Relaxed point defects in PrAuTe2 (Pbcm)

Each is one defect in a periodic cell, named by the atoms that it adds and removes. Nearby atoms may have rearranged, and its site needn't be the most stable one. Unless it was free, the lattice is the bulk crystal's, which may come from another functional.

Te in place of one Pr atom (Au12Pr11Te25, charge -2, atomic moments summing to 0.7 μB), loosely relaxed in r2SCAN+rVV10:
48
Lattice="6.7687 -7.9681 0 6.7687 0 -8.488 6.7687 7.9681 8.488" pbc="T T T"
Te 7.505 0.523 -7.559
Te 9.341 -4.642 -6.278
Pr 12.44 -3.472 -6.229
Au 10.176 -6.225 -4.287
Te 12.961 -5.943 -4.256
Te 7.406 -1.926 -4.305
Au 10.229 -2.019 -4.186
Au 9.977 2.214 -4.192
Te 14.215 -1.925 -4.138
Pr 8.007 -4.26 -2.337
Pr 5.63 -0.298 -2.192
Te 9.266 0.627 -2.151
Te 9.236 -7.384 -2.088
Te 11.045 -3.413 -2.059
Pr 12.307 -0.397 -2.065
Te 16.228 0.476 -2.134
Pr 7.914 3.603 -2.099
Te 11.065 4.52 -2.084
Te 5.957 -5.444 -0.226
Te 7.352 -1.942 -0.074
Au 3.628 -2.017 0.027
Te 14.089 -2.026 0.027
Au 10.058 1.948 0.021
Te 12.945 1.891 0.043
Au 16.638 1.929 0.021
Te 6.079 2.009 0.032
Te 14.259 5.482 0.032
Au 10.136 5.94 -0.029
Au 10.194 -2.004 0.052
Au 3.195 1.788 0.242
Te 11.114 7.395 1.949
Te 9.309 -4.383 2.134
Pr 7.888 0.338 2.079
Te 9.293 3.421 2.117
Pr 12.345 -3.606 2.171
Te 4.271 -0.624 2.176
Te 10.995 -0.576 2.163
Pr 14.721 0.313 2.162
Pr 12.398 4.321 2.212
Te 6.074 1.895 4.21
Au 10.03 1.983 4.219
Au 10.197 6.368 4.242
Au 10.309 -2.08 4.258
Te 12.923 1.899 4.266
Te 7.376 5.924 4.303
Te 10.927 4.663 6.232
Pr 7.911 3.415 6.277
Pr 12.645 -0.406 6.695

Te in place of one Au atom (Au11Pr12Te25, charge +1), relaxed in r2SCAN+rVV10:
48
Lattice="6.7687 -7.9681 0 6.7687 0 -8.488 6.7687 7.9681 8.488" pbc="T T T"
Te 9.433 -4.517 -6.413
Pr 12.515 -3.633 -6.303
Pr 8.029 0.304 -6.211
Au 10.079 -6.046 -4.344
Te 7.396 -2.065 -4.279
Au 10.203 -2.037 -4.262
Te 12.935 -6.026 -4.196
Te 14.16 -1.902 -4.15
Au 10.089 1.951 -4.1
Te 2.568 0.319 -2.385
Pr 8.029 -4.418 -2.319
Pr 14.639 -4.315 -2.097
Te 11.103 -3.324 -2.126
Pr 5.695 -0.498 -2.104
Pr 12.325 -0.322 -2.068
Te 9.229 0.502 -2.061
Te 16.176 0.551 -2.12
Te 10.989 4.529 -2.096
Te 6.424 -6.004 0
Te 9.658 -6.011 0.004
Te 7.427 -2.122 -0.026
Au 3.493 -2.04 -0.048
Au 10.284 -1.998 0.048
Te 14.101 -1.969 0.016
Au 16.952 -1.973 -0.017
Te 5.95 1.996 0.019
Au 9.89 1.992 0.015
Te 12.936 2.018 0.022
Au 16.886 1.986 -0.022
Te 14.17 5.977 0.014
Te 4.362 -0.731 2.107
Pr 7.845 0.314 2.093
Pr 14.699 0.394 2.127
Te 9.22 3.464 2.102
Pr 12.311 4.384 2.079
Te 11.018 7.422 2.076
Pr 12.402 -3.544 2.207
Te 10.972 -0.528 2.153
Te 9.35 -4.399 2.431
Au 9.938 2 4.189
Te 12.878 1.985 4.195
Te 7.46 5.952 4.243
Au 10.382 5.973 4.23
Au 10.292 -2.009 4.258
Te 6.147 1.982 4.262
Pr 12.452 -0.439 6.334
Te 11.046 4.472 6.338
Pr 7.958 3.586 6.392

Te in place of one Au atom (Au11Pr12Te25, charge -1), loosely relaxed in r2SCAN+rVV10:
48
Lattice="6.7687 -7.9681 0 6.7687 0 -8.488 6.7687 7.9681 8.488" pbc="T T T"
Te 9.255 -4.507 -6.38
Pr 12.355 -3.606 -6.323
Pr 7.885 0.421 -6.34
Au 10.035 -5.953 -4.302
Te 12.878 -5.969 -4.197
Te 7.391 -1.971 -4.222
Au 10.259 -1.933 -4.23
Te 14.136 -1.916 -4.2
Au 10.119 1.949 -4.209
Te 9.255 -7.592 -2.388
Pr 7.89 -4.433 -2.178
Te 11.057 -3.325 -2.114
Pr 12.377 -0.332 -2.084
Te 9.309 0.574 -2.086
Te 16.04 0.582 -2.096
Pr 7.983 3.626 -2.142
Te 11.041 4.555 -2.109
Pr 5.628 -0.39 -2.038
Te 6.095 -5.966 0.003
Te 9.653 -5.992 -0.009
Te 7.375 -2.078 0.002
Au 3.448 -2.017 -0.039
Au 10.243 -1.976 0.038
Te 14.124 -1.997 0.004
Te 6.365 2.011 -0.012
Au 10.219 1.977 0.009
Te 13.02 2.034 0.016
Au 16.847 2.015 0.011
Au 10.207 5.986 -0.016
Te 14.119 6.015 -0.022
Pr 12.354 -3.65 2.092
Te 4.305 -0.648 2.077
Te 11.045 -0.572 2.147
Pr 7.98 0.358 2.072
Pr 14.711 0.363 2.123
Te 9.327 3.398 2.114
Pr 12.372 4.409 2.114
Te 11.008 7.396 2.098
Te 9.273 -4.4 2.382
Au 10.253 -2.02 4.245
Te 6.172 1.987 4.219
Te 12.875 1.975 4.185
Te 7.366 5.927 4.195
Au 10.255 5.978 4.226
Au 10.011 2 4.269
Pr 12.352 -0.371 6.333
Te 11.029 4.532 6.328
Pr 7.953 3.623 6.357

Pr in place of one Te atom (Au12Pr13Te23, charge +1), loosely relaxed in r2SCAN+rVV10:
48
Lattice="6.7687 -7.9681 0 6.7687 0 -8.488 6.7687 7.9681 8.488" pbc="T T T"
Te 9.139 -4.729 -6.388
Pr 11.786 -3.178 -6.386
Pr 7.63 -0.05 -6.314
Te 13.064 -5.795 -4.449
Te 14.153 -1.954 -4.389
Au 10.156 -6.023 -4.291
Au 10.152 -1.499 -4.345
Te 7.343 -2.204 -4.19
Au 10.187 2.576 -4.23
Te 11.01 -3.25 -2.498
Te 9.342 0.721 -2.257
Pr 5.698 -0.335 -2.212
Pr 8.074 3.695 -2.207
Pr 8.033 -4.433 -2.06
Pr 12.389 -0.384 -2.135
Te 16.102 0.555 -2.12
Te 9.464 -7.286 -2.031
Te 11.111 4.67 -1.913
Te 6.343 1.988 -0.169
Au 10.307 -5.393 -0.045
Te 7.338 -2.008 0.025
Te 14.124 -2.011 -0.038
Au 3.353 -1.619 -0.012
Au 10.167 1.823 0.044
Te 12.997 1.88 0.03
Au 16.959 2.014 -0.033
Te 14.099 5.852 -0.048
Au 10.416 -2.592 0.059
Au 16.909 -1.919 0.131
Te 6.299 -5.91 0.185
Te 3.982 0.021 2.007
Pr 7.994 0.401 2.03
Pr 8.533 -4.225 2.059
Te 10.936 -0.909 2.063
Te 9.309 3.348 2.111
Pr 5.811 4.165 2.068
Pr 12.323 4.203 2.089
Pr 14.717 0.236 2.168
Te 11.052 7.273 2.298
Au 10.365 -2.64 4.034
Te 6.223 1.907 4.248
Au 10.104 1.949 4.233
Te 12.924 1.926 4.292
Te 7.343 5.944 4.315
Au 10.147 5.965 4.439
Pr 7.94 3.526 6.352
Pr 12.362 -0.317 6.468
Te 10.991 4.624 6.595

Pr in place of one Te atom (Au12Pr13Te23, charge +3), loosely relaxed in r2SCAN+rVV10:
48
Lattice="6.7687 -7.9681 0 6.7687 0 -8.488 6.7687 7.9681 8.488" pbc="T T T"
Pr 11.819 -3.586 -6.347
Pr 7.914 0.196 -6.348
Au 10.188 2.179 -5.049
Te 12.999 -5.83 -4.371
Te 14.124 -2.019 -4.349
Te 7.347 -2.04 -4.242
Au 10.153 -1.817 -4.188
Au 10.156 -5.916 -4.063
Te 9.368 0.81 -2.519
Pr 5.578 -0.255 -2.297
Pr 7.912 -4.323 -2.196
Te 11.017 -3.315 -2.165
Pr 12.424 -0.334 -2.127
Te 16.143 0.577 -2.107
Pr 7.995 3.665 -2.112
Te 11.125 4.512 -2.025
Te 9.336 -7.176 -1.793
Au 10.028 -1.871 -0.173
Au 10.148 1.946 -0.189
Te 7.197 -1.89 -0.097
Te 6.209 2.019 -0.076
Te 14.135 -2.002 -0.04
Au 3.395 -1.877 -0.049
Te 14.124 5.868 0.047
Au 10.195 5.969 0.007
Te 12.979 1.879 0.081
Au 16.992 1.988 0.051
Te 6.316 -5.787 0.177
Au 3.397 1.961 0.622
Pr 8.707 -3.731 1.883
Te 9.33 3.32 2.012
Te 10.953 -0.881 2.133
Te 4.298 -0.562 2.12
Pr 7.937 0.433 2.051
Te 11.051 7.358 2.118
Pr 14.717 0.203 2.186
Te 15.835 3.176 2.207
Pr 12.375 4.249 2.165
Pr 5.913 4.268 2.16
Au 10.299 -2.422 4.209
Au 10.064 1.927 4.178
Te 12.91 1.879 4.291
Te 6.21 1.966 4.255
Au 10.252 6.008 4.264
Te 7.434 5.978 4.399
Pr 7.98 3.534 6.429
Te 11.028 4.595 6.395
Pr 12.427 -0.327 6.549

Pr in place of one Te atom (Au12Pr13Te23, charge +5), loosely relaxed in r2SCAN+rVV10:
48
Lattice="6.7687 -7.9681 0 6.7687 0 -8.488 6.7687 7.9681 8.488" pbc="T T T"
Te 9.152 -4.709 -6.396
Pr 11.861 -3.373 -6.359
Pr 7.669 -0.046 -6.448
Te 13.123 -5.854 -4.459
Te 14.187 -2.04 -4.386
Au 10.202 -5.982 -4.261
Te 7.306 -2.09 -4.207
Au 10.085 -1.731 -4.243
Au 10.297 2.586 -3.731
Te 11.035 -3.401 -2.356
Pr 7.947 -4.386 -2.228
Pr 12.343 -0.368 -2.184
Pr 5.652 -0.302 -2.204
Te 9.278 -7.315 -2.104
Te 16.16 0.483 -2.081
Te 9.243 0.68 -2.113
Pr 14.659 -4.251 -2.047
Te 11.32 4.681 -1.993
Au 10.221 -2.228 -0.117
Te 14.067 5.781 -0.111
Te 7.321 -2.034 0.043
Te 14.086 -1.939 -0.05
Au 3.362 -1.758 -0.02
Te 12.936 1.848 0.014
Au 17.021 2.013 -0.032
Te 6.15 2.074 0.001
Au 10.035 5.852 -0.028
Au 3.476 1.852 0.095
Au 10.093 1.929 0.077
Te 6.389 -5.777 0.174
Pr 8.799 -4.12 2.011
Te 11.02 7.279 2.042
Te 10.944 -0.945 2.101
Te 4.035 -0.24 2.105
Pr 7.973 0.399 2.058
Pr 12.346 4.208 2.082
Pr 14.718 0.307 2.158
Te 9.306 3.385 2.181
Pr 6.034 4.367 2.235
Au 10.358 -2.635 4.094
Te 6.168 1.915 4.201
Au 10.06 1.878 4.245
Te 12.883 1.941 4.221
Au 10.374 5.989 4.285
Te 7.514 6.04 4.388
Pr 7.995 3.449 6.336
Pr 12.461 -0.212 6.468
Te 11.022 4.622 6.494

Pr in place of one Te atom (Au12Pr13Te23, charge -1, atomic moments summing to 1 μB), loosely relaxed in r2SCAN+rVV10:
48
Lattice="6.7687 -7.9681 0 6.7687 0 -8.488 6.7687 7.9681 8.488" pbc="T T T"
Te 9.118 -4.699 -6.395
Pr 11.886 -3.219 -6.278
Pr 7.503 -0.071 -6.335
Te 13.026 -5.857 -4.367
Te 14.207 -1.956 -4.364
Au 10.188 -1.416 -4.397
Au 10.079 -5.949 -4.267
Te 7.35 -2.193 -4.165
Au 10.246 2.587 -4.199
Te 10.947 -3.179 -2.505
Te 9.375 0.724 -2.269
Pr 5.732 -0.345 -2.172
Pr 8.084 3.693 -2.226
Pr 7.998 -4.413 -2.051
Pr 12.411 -0.382 -2.143
Te 16.126 0.537 -2.123
Te 9.475 -7.291 -2.04
Te 11.098 4.71 -1.951
Te 6.389 1.999 -0.161
Au 10.342 -5.397 -0.144
Te 14.124 5.824 -0.077
Te 14.114 -2.038 -0.043
Au 3.432 -1.613 0.014
Au 10.171 1.83 0.034
Te 12.997 1.907 -0.004
Au 16.92 2.017 -0.028
Te 6.261 -5.936 0.138
Te 7.343 -2.023 0.061
Au 10.146 6.016 0.142
Au 10.337 -2.681 0.182
Te 10.994 -0.849 2.039
Te 3.845 0.174 1.96
Pr 8.047 0.381 2.023
Pr 8.432 -4.406 2.067
Pr 14.668 0.255 2.135
Te 9.34 3.352 2.115
Pr 5.794 4.149 2.081
Pr 12.38 4.242 2.101
Te 10.981 7.289 2.309
Au 10.321 -2.651 3.943
Te 6.267 1.887 4.241
Au 10.123 1.951 4.241
Te 12.931 1.925 4.293
Te 7.347 5.942 4.295
Au 10.161 5.903 4.442
Pr 7.962 3.537 6.334
Pr 12.399 -0.317 6.481
Te 11.017 4.616 6.613

Pr in place of one Te atom (Au12Pr13Te23, charge +2, atomic moments summing to 0.6 μB), loosely relaxed in r2SCAN+rVV10:
48
Lattice="6.7687 -7.9681 0 6.7687 0 -8.488 6.7687 7.9681 8.488" pbc="T T T"
Te 9.158 -4.739 -6.4
Pr 11.772 -3.145 -6.376
Pr 7.546 -0.097 -6.349
Te 13.09 -5.813 -4.453
Te 14.16 -1.959 -4.384
Au 10.144 -1.47 -4.357
Au 10.17 -6.02 -4.293
Te 7.343 -2.202 -4.18
Au 10.282 2.601 -4.057
Te 11.009 -3.235 -2.517
Pr 12.364 -0.366 -2.151
Pr 5.709 -0.342 -2.19
Te 9.323 0.739 -2.247
Pr 8.041 -4.421 -2.056
Te 16.129 0.529 -2.136
Pr 8.014 3.713 -2.139
Te 9.466 -7.281 -2.039
Te 11.166 4.662 -1.973
Te 6.332 1.98 -0.139
Au 16.978 2.012 -0.056
Te 14.068 5.79 -0.058
Au 10.307 -5.408 -0.044
Te 14.091 -1.98 -0.042
Au 3.326 -1.605 -0.027
Au 10.188 1.862 0.029
Te 13.003 1.877 0.028
Au 10.385 -2.632 0.062
Te 7.34 -2.032 0.066
Au 16.836 -1.994 0.052
Te 6.305 -5.872 0.195
Te 10.947 -0.923 2.034
Te 3.877 0.094 1.987
Pr 8.019 0.394 2.025
Pr 8.57 -4.281 2.122
Te 9.306 3.357 2.105
Pr 5.852 4.193 2.067
Pr 12.323 4.174 2.126
Pr 14.706 0.256 2.195
Te 11.007 7.227 2.211
Au 10.35 -2.591 4.041
Te 6.233 1.908 4.224
Au 10.111 1.938 4.216
Te 12.93 1.936 4.313
Te 7.355 5.95 4.327
Au 10.175 5.951 4.406
Pr 7.982 3.504 6.332
Pr 12.403 -0.283 6.493
Te 11.008 4.642 6.589

Pr in place of one Te atom (Au12Pr13Te23, charge +4, atomic moments summing to 0.6 μB), loosely relaxed in r2SCAN+rVV10:
48
Lattice="6.7687 -7.9681 0 6.7687 0 -8.488 6.7687 7.9681 8.488" pbc="T T T"
Te 9.161 -4.731 -6.408
Pr 11.794 -3.168 -6.372
Pr 7.49 -0.139 -6.392
Te 13.108 -5.857 -4.452
Te 14.176 -2.024 -4.375
Au 10.135 -5.99 -4.26
Au 10.105 -1.523 -4.321
Te 7.321 -2.185 -4.181
Au 10.357 2.598 -3.751
Te 11.026 -3.306 -2.507
Pr 5.725 -0.351 -2.162
Pr 12.353 -0.366 -2.178
Te 9.283 0.69 -2.153
Pr 7.978 -4.423 -2.113
Pr 14.702 -4.262 -2.069
Te 16.136 0.472 -2.114
Te 9.447 -7.272 -2
Te 11.339 4.711 -2.019
Au 10.361 -5.416 -0.159
Te 6.291 1.982 -0.052
Te 14.02 5.74 -0.121
Au 10.414 -2.598 0.037
Te 14.084 -1.958 -0.049
Au 3.289 -1.641 -0.024
Te 12.989 1.857 0.007
Au 16.976 1.979 -0.049
Au 10.028 5.79 -0.018
Te 7.362 -2.067 0.098
Au 10.181 1.864 0.076
Te 6.319 -5.829 0.213
Te 3.821 0.051 2.019
Pr 8.656 -4.348 2.118
Te 10.969 -0.971 2.062
Pr 8.036 0.361 2.05
Pr 12.326 4.158 2.101
Te 10.966 7.183 2.098
Pr 14.707 0.281 2.182
Te 9.313 3.344 2.155
Pr 5.984 4.272 2.156
Au 10.309 -2.645 4.047
Te 6.221 1.89 4.198
Au 10.108 1.89 4.246
Te 12.915 1.933 4.265
Te 7.447 6.008 4.372
Au 10.267 5.961 4.372
Pr 8.014 3.457 6.305
Pr 12.432 -0.194 6.494
Te 11.014 4.646 6.581

Pr in place of one Te atom (Au12Pr13Te23, charge -2, atomic moments summing to 0.5 μB), loosely relaxed in r2SCAN+rVV10:
48
Lattice="6.7687 -7.9681 0 6.7687 0 -8.488 6.7687 7.9681 8.488" pbc="T T T"
Pr 11.866 -3.287 -6.387
Te 9.108 -4.698 -6.334
Pr 7.91 0.242 -6.242
Au 9.934 2.237 -4.673
Te 12.992 -5.78 -4.392
Au 10.231 -1.478 -4.374
Te 14.137 -1.912 -4.291
Au 10.107 -6.02 -4.238
Te 7.393 -2.085 -4.232
Te 11.007 -3.242 -2.511
Pr 5.633 -0.303 -2.28
Te 9.353 0.675 -2.272
Pr 8.16 3.629 -2.232
Pr 8.031 -4.387 -2.107
Te 9.394 -7.29 -1.997
Pr 12.394 -0.381 -2.04
Te 16.142 0.531 -2.044
Te 11.17 4.622 -1.868
Te 6.306 2.017 -0.203
Te 7.283 -1.933 -0.085
Au 3.528 -1.757 -0.148
Au 10.218 -5.366 0.005
Au 10.478 -2.489 -0.011
Te 14.143 -2.082 0.017
Au 10.055 1.849 0.031
Au 17 2.05 0.027
Te 12.958 1.891 0.119
Te 14.185 5.92 0.064
Te 6.325 -5.858 0.161
Au 10.231 5.989 0.193
Te 4.166 -0.145 1.909
Pr 8.497 -3.961 1.985
Pr 7.923 0.436 2.049
Te 10.839 -0.947 2.148
Pr 5.693 4.128 2.11
Pr 12.349 4.319 2.147
Pr 14.701 0.24 2.193
Te 9.311 3.336 2.158
Te 11.019 7.449 2.272
Au 10.292 -2.877 4.109
Te 6.165 1.901 4.306
Te 12.917 1.911 4.287
Au 10.053 1.962 4.301
Te 7.333 5.922 4.33
Au 10.22 5.935 4.292
Pr 7.899 3.527 6.417
Te 10.951 4.473 6.379
Pr 12.432 -0.346 6.531

Pr in place of one Au atom (Au11Pr13Te24, charge +2), relaxed in r2SCAN+rVV10:
48
Lattice="6.7687 -7.9681 0 6.7687 0 -8.488 6.7687 7.9681 8.488" pbc="T T T"
Te 9.364 -4.391 -6.536
Pr 12.476 -3.673 -6.375
Pr 7.631 0.181 -6.077
Au 10.078 -5.807 -4.452
Au 10.032 1.719 -4.355
Te 7.227 -2.17 -4.269
Te 14.072 -1.895 -4.201
Te 12.886 -5.896 -4.146
Au 9.947 -1.981 -4.03
Te 9.341 -7.393 -2.469
Pr 7.923 -4.344 -2.238
Pr 14.812 -4.241 -2.184
Te 16.151 0.584 -2.161
Pr 5.682 -0.427 -2.139
Pr 12.284 -0.33 -2.075
Te 9.203 0.577 -2.09
Te 11.076 4.564 -2.116
Te 11.021 -3.397 -2.015
Au 16.969 -1.963 -0.051
Au 3.313 -1.789 -0.068
Au 16.777 2.023 -0.06
Te 6.291 2.078 -0.051
Te 6.532 -6.02 0.025
Te 7.354 -2.014 0.001
Te 14.131 -1.939 -0.031
Au 10.183 2.01 -0.027
Te 12.993 1.98 -0.019
Te 14.082 6.013 -0.036
Au 10.208 -2.056 0.133
Pr 3.367 1.531 0.324
Pr 12.242 4.306 1.974
Pr 7.937 0.367 2.127
Pr 14.74 0.402 2.13
Te 9.211 3.419 2.05
Te 11.026 7.386 2.094
Pr 12.435 -3.511 2.169
Te 4.241 -0.742 2.242
Te 10.996 -0.536 2.158
Te 9.297 -4.396 2.372
Te 6.123 2.002 4.236
Te 12.883 2.032 4.172
Au 10.01 2.059 4.195
Te 7.454 5.97 4.215
Au 10.259 -1.996 4.262
Au 10.357 5.976 4.261
Pr 12.437 -0.357 6.27
Pr 7.937 3.607 6.33
Te 11.013 4.582 6.447

Au in place of one Te atom (Au13Pr12Te23, charge -1), loosely relaxed in r2SCAN+rVV10:
48
Lattice="6.7687 -7.9681 0 6.7687 0 -8.488 6.7687 7.9681 8.488" pbc="T T T"
Te 9.27 -4.54 -6.451
Pr 12.27 -3.487 -6.286
Pr 7.948 0.422 -6.245
Au 10.018 -6.035 -4.385
Au 9.755 2.414 -4.371
Au 10.297 -1.812 -4.301
Te 12.895 -5.907 -4.231
Te 7.416 -2.033 -4.197
Te 14.101 -1.906 -4.207
Te 11.049 -3.382 -2.272
Te 9.308 0.678 -2.275
Te 9.328 -7.426 -2.231
Pr 14.756 -4.273 -2.149
Pr 5.649 -0.39 -2.102
Te 16.073 0.588 -2.142
Te 11.066 4.718 -2.102
Pr 12.356 -0.346 -2.026
Pr 8.059 -4.37 -1.926
Au 10.333 -5.866 -0.271
Au 10.083 1.922 -0.051
Te 6.315 1.962 -0.058
Au 10.31 -2.175 -0.044
Au 16.942 -1.923 0.023
Au 3.483 -1.83 0
Au 16.915 2.016 -0.05
Te 14.127 6.029 0.037
Te 7.396 -2 0.11
Te 14.106 -1.998 0.056
Te 12.942 1.982 0.094
Te 6.24 -5.914 0.155
Au 9.266 -4.4 1.641
Te 4.232 -0.339 2.069
Te 9.339 3.366 2.08
Pr 5.584 4.2 2.066
Pr 12.377 4.392 2.148
Te 10.909 -0.81 2.15
Pr 14.679 0.334 2.204
Pr 7.933 0.41 2.2
Te 11 7.365 2.181
Au 9.97 -2.783 3.836
Au 10.105 1.943 4.2
Te 6.104 1.995 4.305
Te 12.944 2.052 4.319
Te 7.298 5.929 4.263
Au 10.172 5.953 4.299
Pr 12.39 -0.282 6.449
Pr 7.879 3.609 6.425
Te 10.98 4.575 6.443

Au in place of one Pr atom (Au13Pr11Te24, charge -2), loosely relaxed in r2SCAN+rVV10:
48
Lattice="6.7687 -7.9681 0 6.7687 0 -8.488 6.7687 7.9681 8.488" pbc="T T T"
Pr 12.366 -3.506 -6.507
Te 9.31 -4.601 -6.442
Au 6.442 -0.137 -5.377
Au 10.043 2.143 -4.396
Au 9.943 -6.016 -4.284
Te 14.155 -1.987 -4.261
Au 10.47 -1.914 -4.287
Te 12.838 -5.728 -4.226
Te 7.564 -2.197 -4.174
Te 9.292 0.628 -2.313
Pr 5.699 -0.322 -2.22
Te 11.088 4.526 -2.193
Te 9.355 -7.421 -2.11
Te 10.983 -3.368 -2.112
Pr 12.385 -0.339 -2.129
Te 16.029 0.591 -2.098
Pr 8.035 3.644 -2.138
Pr 7.904 -4.494 -1.978
Au 10.222 -5.927 -0.054
Au 3.464 -1.93 -0.051
Te 7.387 -1.94 -0.084
Au 10.054 1.871 -0.085
Au 10.175 5.825 -0.074
Te 14.097 -1.98 0.004
Au 10.273 -1.889 -0.016
Te 6.265 2 -0.031
Te 12.932 2.025 0.005
Au 17.062 1.964 -0.036
Te 14.134 5.951 -0.027
Te 6.296 -6.111 0.2
Te 9.308 -4.445 1.963
Te 17.52 -0.653 2.041
Te 4.259 -0.508 2.043
Te 9.363 3.348 2.042
Pr 12.334 -3.633 2.096
Te 11.042 -0.558 2.149
Pr 7.918 0.339 2.101
Pr 14.538 0.42 2.172
Pr 12.443 4.461 2.157
Au 10.201 -2.007 4.235
Au 9.986 1.921 4.208
Te 6.168 1.998 4.224
Au 10.229 5.846 4.231
Te 12.878 2.008 4.32
Te 7.347 5.964 4.266
Pr 7.935 3.638 6.401
Te 11.033 4.52 6.387
Pr 12.363 -0.362 6.467

Au in place of one Pr atom (Au13Pr11Te24, charge -1, atomic moments summing to 0.7 μB), loosely relaxed in r2SCAN+rVV10:
48
Lattice="6.7687 -7.9681 0 6.7687 0 -8.488 6.7687 7.9681 8.488" pbc="T T T"
Pr 12.357 -3.517 -6.518
Te 9.312 -4.613 -6.45
Au 6.461 -0.147 -5.373
Au 10.011 2.128 -4.39
Au 9.976 -6.004 -4.284
Te 14.142 -1.994 -4.279
Au 10.413 -1.911 -4.301
Te 12.861 -5.73 -4.241
Te 7.574 -2.213 -4.18
Te 9.286 0.622 -2.298
Pr 5.733 -0.322 -2.219
Te 11.08 4.525 -2.195
Te 10.976 -3.367 -2.132
Pr 12.389 -0.341 -2.127
Te 2.621 0.545 -2.12
Te 16.028 0.592 -2.103
Pr 8.015 3.651 -2.125
Pr 7.896 -4.499 -1.954
Au 10.219 -5.939 -0.053
Au 3.424 -1.947 -0.053
Te 7.389 -1.916 -0.06
Au 10.04 1.888 -0.081
Au 10.208 5.838 -0.072
Te 14.112 -1.98 0.002
Au 10.275 -1.898 -0.021
Te 6.256 2.006 -0.016
Te 12.924 2.04 -0.009
Au 17.073 1.952 -0.038
Te 14.128 5.945 -0.039
Te 6.308 -6.126 0.218
Te 9.343 -4.441 1.964
Te 4.124 -0.492 2.029
Te 9.36 3.362 2.047
Pr 12.37 -3.607 2.109
Te 17.523 -0.656 2.056
Te 11.048 -0.562 2.147
Pr 7.931 0.367 2.125
Pr 12.44 4.445 2.143
Pr 14.536 0.426 2.164
Au 10.195 -2.017 4.227
Au 9.989 1.928 4.208
Te 6.138 1.999 4.222
Au 10.27 5.829 4.244
Te 12.88 2.024 4.316
Te 7.376 5.977 4.271
Pr 12.369 -0.356 6.448
Pr 7.933 3.629 6.391
Te 11.043 4.504 6.409
